Relaxed structures: Au(111) on LiGaO2(010) (β-NaFeO2 structure)

The metal film is strained to fit the substrate, and the learned potential PET-MAD placed it. DFT then relaxed the substrate's upper half and the film's two nearest planes, with the rest of the film rigid.

The strained film alone (40 Au atoms), relaxed in r2SCAN+rVV10:
40
Lattice="0 5.373 0 -14.9589 0 0 0 0 31.3938" pbc="T T F"
Au -14.213 2.531 18.983
Au -11.252 2.527 18.974
Au -8.292 2.526 18.994
Au -2.192 2.481 18.977
Au -5.14 2.598 18.99
Au -6.787 5.12 18.988
Au -12.708 5.205 18.989
Au -9.736 5.208 18.977
Au -3.746 5.223 18.989
Au -0.724 5.189 18.988
Au -12.713 1.58 21.212
Au -9.733 1.571 21.211
Au -6.726 1.581 21.158
Au -3.736 1.58 21.205
Au -0.739 1.57 21.216
Au -14.209 4.268 21.218
Au -11.219 4.262 21.215
Au -8.245 4.266 21.228
Au -5.249 4.287 21.222
Au -2.251 4.258 21.202
Au -14.212 0.652 23.425
Au -11.22 0.652 23.425
Au -8.228 0.652 23.425
Au -5.236 0.652 23.425
Au -2.245 0.652 23.425
Au -12.716 3.338 23.425
Au -9.724 3.338 23.425
Au -6.732 3.338 23.425
Au -3.741 3.338 23.425
Au -0.749 3.338 23.425
Au -14.212 2.443 25.792
Au -11.22 2.443 25.792
Au -8.228 2.443 25.792
Au -5.236 2.443 25.792
Au -2.245 2.443 25.792
Au -12.716 5.13 25.792
Au -9.724 5.13 25.792
Au -6.732 5.13 25.792
Au -3.741 5.13 25.792
Au -0.749 5.13 25.792

The substrate's slab alone (24 Ga, 24 Li and 48 O atoms), relaxed in r2SCAN+rVV10:
96
Lattice="0 5.373 0 -14.9589 0 0 0 0 31.3938" pbc="T T F"
O -14.31 4.988 5.5
O -9.324 4.988 5.5
O -4.338 4.988 5.5
Li -12.487 4.929 5.558
Li -7.501 4.929 5.558
Li -2.515 4.929 5.558
O -11.775 3.109 5.654
O -6.789 3.109 5.654
O -1.803 3.109 5.654
Ga -10.028 3.453 5.855
Ga -5.042 3.453 5.855
Ga -0.056 3.453 5.855
Li -14.899 0.525 7.061
Li -9.912 0.525 7.061
Li -4.926 0.525 7.061
Ga -12.434 2.236 7.132
Ga -7.447 2.236 7.132
Ga -2.461 2.236 7.132
O -14.282 2.325 7.083
O -9.296 2.325 7.083
O -4.309 2.325 7.083
O -11.877 0.49 7.204
O -6.891 0.49 7.204
O -1.905 0.49 7.204
O -11.88 3.174 8.642
O -6.894 3.174 8.642
O -1.908 3.174 8.642
Ga -12.439 4.931 8.702
Ga -7.452 4.931 8.702
Ga -2.466 4.931 8.702
Li -14.908 3.132 8.771
Li -9.921 3.132 8.771
Li -4.935 3.132 8.771
O -14.29 5.002 8.779
O -9.304 5.002 8.779
O -4.317 5.002 8.779
O -11.794 0.38 10.229
O -6.808 0.38 10.229
O -1.821 0.38 10.229
Ga -14.93 0.447 10.305
Ga -9.943 0.447 10.305
Ga -4.957 0.447 10.305
Li -12.416 2.248 10.294
Li -7.429 2.248 10.294
Li -2.443 2.248 10.294
O -14.379 2.203 10.372
O -9.393 2.203 10.372
O -4.407 2.203 10.372
O -14.379 4.89 11.807
O -9.393 4.89 11.807
O -4.407 4.89 11.807
Ga -14.93 3.134 11.875
Ga -9.943 3.134 11.875
Ga -4.957 3.134 11.875
Li -12.416 4.934 11.886
Li -7.429 4.934 11.886
Li -2.443 4.934 11.886
O -11.794 3.066 11.95
O -6.808 3.066 11.95
O -1.821 3.066 11.95
Li -14.907 0.445 13.408
Li -9.921 0.445 13.408
Li -4.935 0.445 13.408
O -14.29 2.315 13.4
O -9.304 2.315 13.4
O -4.318 2.315 13.4
O -11.881 0.487 13.537
O -6.895 0.487 13.537
O -1.908 0.487 13.537
Ga -12.439 2.244 13.478
Ga -7.452 2.244 13.478
Ga -2.466 2.244 13.478
O -11.878 3.176 14.975
O -6.892 3.176 14.975
O -1.905 3.176 14.975
Ga -12.433 4.923 15.047
Ga -7.447 4.923 15.047
Ga -2.461 4.923 15.047
Li -14.899 3.211 15.118
Li -9.912 3.211 15.118
Li -4.926 3.211 15.118
O -14.282 5.012 15.095
O -9.296 5.012 15.095
O -4.31 5.012 15.095
Ga -10.028 0.766 16.323
Ga -5.042 0.766 16.323
Ga -0.056 0.766 16.323
O -11.776 0.422 16.523
O -6.79 0.422 16.523
O -1.803 0.422 16.523
Li -12.488 2.242 16.62
Li -7.502 2.242 16.62
Li -2.515 2.242 16.62
O -14.312 2.301 16.679
O -9.326 2.301 16.679
O -4.339 2.301 16.679

The strained film alone (40 Au atoms), relaxed in r2SCAN+rVV10:
40
Lattice="0 5.373 0 -14.9589 0 0 0 0 31.3938" pbc="T T F"
Au -12.676 0.105 19.244
Au -9.684 0.102 19.243
Au -6.692 0.096 19.243
Au -3.7 0.095 19.243
Au -0.709 0.098 19.243
Au -14.172 2.789 19.243
Au -11.18 2.791 19.244
Au -8.188 2.784 19.243
Au -5.197 2.781 19.243
Au -2.205 2.782 19.243
Au -9.684 1.848 21.463
Au -6.692 1.844 21.463
Au -3.699 1.844 21.463
Au -0.706 1.845 21.463
Au -12.675 1.854 21.463
Au -14.17 4.535 21.463
Au -11.179 4.54 21.463
Au -8.189 4.532 21.463
Au -5.196 4.53 21.463
Au -2.203 4.531 21.463
Au -14.169 0.917 23.673
Au -11.177 0.917 23.673
Au -8.185 0.917 23.673
Au -5.194 0.917 23.673
Au -2.202 0.917 23.673
Au -12.673 3.603 23.673
Au -9.681 3.603 23.673
Au -6.689 3.603 23.673
Au -3.698 3.603 23.673
Au -0.706 3.603 23.673
Au -12.673 0.021 26.04
Au -9.681 0.021 26.04
Au -6.689 0.021 26.04
Au -3.698 0.021 26.04
Au -0.706 0.021 26.04
Au -14.169 2.708 26.04
Au -11.177 2.708 26.04
Au -8.185 2.708 26.04
Au -5.194 2.708 26.04
Au -2.202 2.708 26.04
